Relaxed surfaces of SnWO4 (Pnna)

Miller indices refer to the conventional cell with roughly a = 5.6 Å, b = 11.6 Å, c = 5.0 Å. A slab's termination, or an adsorbate's site, needn't be the most stable one. Unless it was free, the lattice is the bulk crystal's, which may come from another functional.

A (010) slab (16 O, 4 Sn and 4 W atoms), relaxed in r2SCAN with the first 10 atoms held:
24
Lattice="5.016 0 0 0 5.6299 0 0 0 25.3009" pbc="T T F"
Sn 1.069 1.407 10.843
Sn 3.947 4.222 10.843
O 4.509 0.541 12.073
O 0.507 3.356 12.073
O 2.513 2.075 13.228
O 2.503 4.89 13.228
W 3.762 0.908 13.772
W 1.254 3.723 13.772
O 5.011 2.075 14.316
O 0.005 4.89 14.316
O 0.006 0.533 7.113
O 5.01 3.348 7.113
O 2.51 0.524 7.782
W 3.855 1.931 7.782
O 2.506 3.339 7.782
W 1.161 4.746 7.782
O 4.348 1.971 9.49
O 0.668 4.786 9.49
O 2.98 0.577 15.376
O 2.036 3.392 15.376
Sn 1.593 1.196 16.979
Sn 3.423 4.011 16.979
O 3.074 2.239 17.775
O 1.942 5.054 17.775
